Relaxed structures from a DFT study of SiFCH3 adsorbed on Ir(111)

They can include metastable forms and reference structures, such as a clean host or a free molecule. Learned potentials proposed many of the starting structures, and made any amorphous part.

A slab (CFH3Ir96Si), relaxed in rev-vdW-DF2 with the first 64 atoms held:
102
Lattice="10.9144 0 0 -5.4572 9.4522 0 0 0 27.5" pbc="T T F"
Ir 1.364 0.788 6
Ir 4.093 0.788 6
Ir 6.822 0.788 6
Ir 9.55 0.788 6
Ir 0 3.151 6
Ir 2.729 3.151 6
Ir 5.457 3.151 6
Ir 8.186 3.151 6
Ir -1.364 5.514 6
Ir 1.364 5.514 6
Ir 4.093 5.514 6
Ir 6.822 5.514 6
Ir -2.729 7.877 6
Ir 0 7.877 6
Ir 2.729 7.877 6
Ir 5.457 7.877 6
Ir 0 0 8.228
Ir 2.729 0 8.228
Ir 5.457 0 8.228
Ir 8.186 0 8.228
Ir -1.364 2.363 8.228
Ir 1.364 2.363 8.228
Ir 4.093 2.363 8.228
Ir 6.822 2.363 8.228
Ir -2.729 4.726 8.228
Ir 0 4.726 8.228
Ir 2.729 4.726 8.228
Ir 5.457 4.726 8.228
Ir -4.093 7.089 8.228
Ir -1.364 7.089 8.228
Ir 1.364 7.089 8.228
Ir 4.093 7.089 8.228
Ir 0 1.575 10.456
Ir 2.729 1.575 10.456
Ir 5.457 1.575 10.456
Ir 8.186 1.575 10.456
Ir -1.364 3.938 10.456
Ir 1.364 3.938 10.456
Ir 4.093 3.938 10.456
Ir 6.822 3.938 10.456
Ir -2.729 6.301 10.456
Ir 0 6.301 10.456
Ir 2.729 6.301 10.456
Ir 5.457 6.301 10.456
Ir -4.093 8.665 10.456
Ir -1.364 8.665 10.456
Ir 1.364 8.665 10.456
Ir 4.093 8.665 10.456
Ir 1.364 0.788 12.684
Ir 4.093 0.788 12.684
Ir 6.822 0.788 12.684
Ir 9.55 0.788 12.684
Ir 0 3.151 12.684
Ir 2.729 3.151 12.684
Ir 5.457 3.151 12.684
Ir 8.186 3.151 12.684
Ir -1.364 5.514 12.684
Ir 1.364 5.514 12.684
Ir 4.093 5.514 12.684
Ir 6.822 5.514 12.684
Ir -2.729 7.877 12.684
Ir 0 7.877 12.684
Ir 2.729 7.877 12.684
Ir 5.457 7.877 12.684
Ir 2.735 0.002 14.904
Ir 5.462 0.007 14.904
Ir 8.189 0.001 14.906
Ir -1.363 2.362 14.898
Ir 1.373 2.363 14.899
Ir 4.105 2.372 14.908
Ir 6.823 2.372 14.905
Ir -2.727 4.723 14.89
Ir 0.004 4.719 14.912
Ir 2.732 4.727 14.892
Ir 5.461 4.712 14.922
Ir -1.363 7.079 14.902
Ir 1.368 7.082 14.903
Ir 4.099 7.077 14.903
Ir 6.824 7.075 14.904
Ir -5.452 9.449 14.897
Ir 5.471 1.531 17.078
Ir 0.013 1.566 17.079
Ir 2.731 1.56 17.084
Ir 8.208 1.561 17.087
Ir -1.354 3.928 17.084
Ir 1.38 3.925 17.083
Ir -2.712 6.294 17.079
Ir 0.009 6.293 17.084
Ir 2.734 6.296 17.08
Ir 5.467 6.331 17.085
Ir -1.352 8.65 17.082
Ir -4.077 8.659 17.083
Ir 1.378 8.65 17.082
Ir 4.106 8.659 17.08
Ir 4.07 3.927 17.182
Ir 6.871 3.922 17.181
Si 5.472 3.919 19.095
H 5.478 6.264 19.944
F 5.472 2.556 19.986
C 5.471 5.261 20.397
H 6.361 5.149 21.035
H 4.572 5.159 21.025

A slab (CFH3Ir96Si), relaxed in rev-vdW-DF2 with the first 64 atoms held:
102
Lattice="10.9144 0 0 -5.4572 9.4522 0 0 0 27.5" pbc="T T F"
Ir 1.364 0.788 6
Ir 4.093 0.788 6
Ir 6.822 0.788 6
Ir 9.55 0.788 6
Ir 0 3.151 6
Ir 2.729 3.151 6
Ir 5.457 3.151 6
Ir 8.186 3.151 6
Ir -1.364 5.514 6
Ir 1.364 5.514 6
Ir 4.093 5.514 6
Ir 6.822 5.514 6
Ir -2.729 7.877 6
Ir 0 7.877 6
Ir 2.729 7.877 6
Ir 5.457 7.877 6
Ir 0 0 8.228
Ir 2.729 0 8.228
Ir 5.457 0 8.228
Ir 8.186 0 8.228
Ir -1.364 2.363 8.228
Ir 1.364 2.363 8.228
Ir 4.093 2.363 8.228
Ir 6.822 2.363 8.228
Ir -2.729 4.726 8.228
Ir 0 4.726 8.228
Ir 2.729 4.726 8.228
Ir 5.457 4.726 8.228
Ir -4.093 7.089 8.228
Ir -1.364 7.089 8.228
Ir 1.364 7.089 8.228
Ir 4.093 7.089 8.228
Ir 0 1.575 10.456
Ir 2.729 1.575 10.456
Ir 5.457 1.575 10.456
Ir 8.186 1.575 10.456
Ir -1.364 3.938 10.456
Ir 1.364 3.938 10.456
Ir 4.093 3.938 10.456
Ir 6.822 3.938 10.456
Ir -2.729 6.301 10.456
Ir 0 6.301 10.456
Ir 2.729 6.301 10.456
Ir 5.457 6.301 10.456
Ir -4.093 8.665 10.456
Ir -1.364 8.665 10.456
Ir 1.364 8.665 10.456
Ir 4.093 8.665 10.456
Ir 1.364 0.788 12.684
Ir 4.093 0.788 12.684
Ir 6.822 0.788 12.684
Ir 9.55 0.788 12.684
Ir 0 3.151 12.684
Ir 2.729 3.151 12.684
Ir 5.457 3.151 12.684
Ir 8.186 3.151 12.684
Ir -1.364 5.514 12.684
Ir 1.364 5.514 12.684
Ir 4.093 5.514 12.684
Ir 6.822 5.514 12.684
Ir -2.729 7.877 12.684
Ir 0 7.877 12.684
Ir 2.729 7.877 12.684
Ir 5.457 7.877 12.684
Ir -1.358 2.365 14.904
Ir 1.369 2.37 14.904
Ir 4.096 2.364 14.906
Ir 6.826 2.36 14.897
Ir -2.72 4.726 14.899
Ir 0.012 4.735 14.908
Ir 2.73 4.735 14.905
Ir 5.459 4.725 14.898
Ir -4.089 7.082 14.912
Ir -1.361 7.091 14.892
Ir 1.368 7.075 14.922
Ir 4.095 7.086 14.89
Ir -2.725 9.445 14.903
Ir 0.006 9.441 14.904
Ir 2.731 9.438 14.904
Ir 5.459 9.442 14.902
Ir 0.012 1.561 17.082
Ir 2.742 1.561 17.082
Ir 5.471 1.57 17.08
Ir 8.201 1.57 17.083
Ir -1.362 3.923 17.084
Ir 1.378 3.894 17.078
Ir 4.115 3.924 17.087
Ir 6.835 3.93 17.079
Ir -2.713 6.289 17.083
Ir 5.467 6.292 17.084
Ir -4.083 8.656 17.084
Ir -1.359 8.659 17.08
Ir 1.374 8.694 17.085
Ir 4.109 8.657 17.079
Ir -0.023 6.29 17.181
Ir 2.778 6.285 17.181
Si 1.378 6.283 19.095
H 1.373 8.629 19.942
F 1.379 4.921 19.987
C 1.371 7.626 20.396
H 0.473 7.52 21.023
H 2.263 7.519 21.034
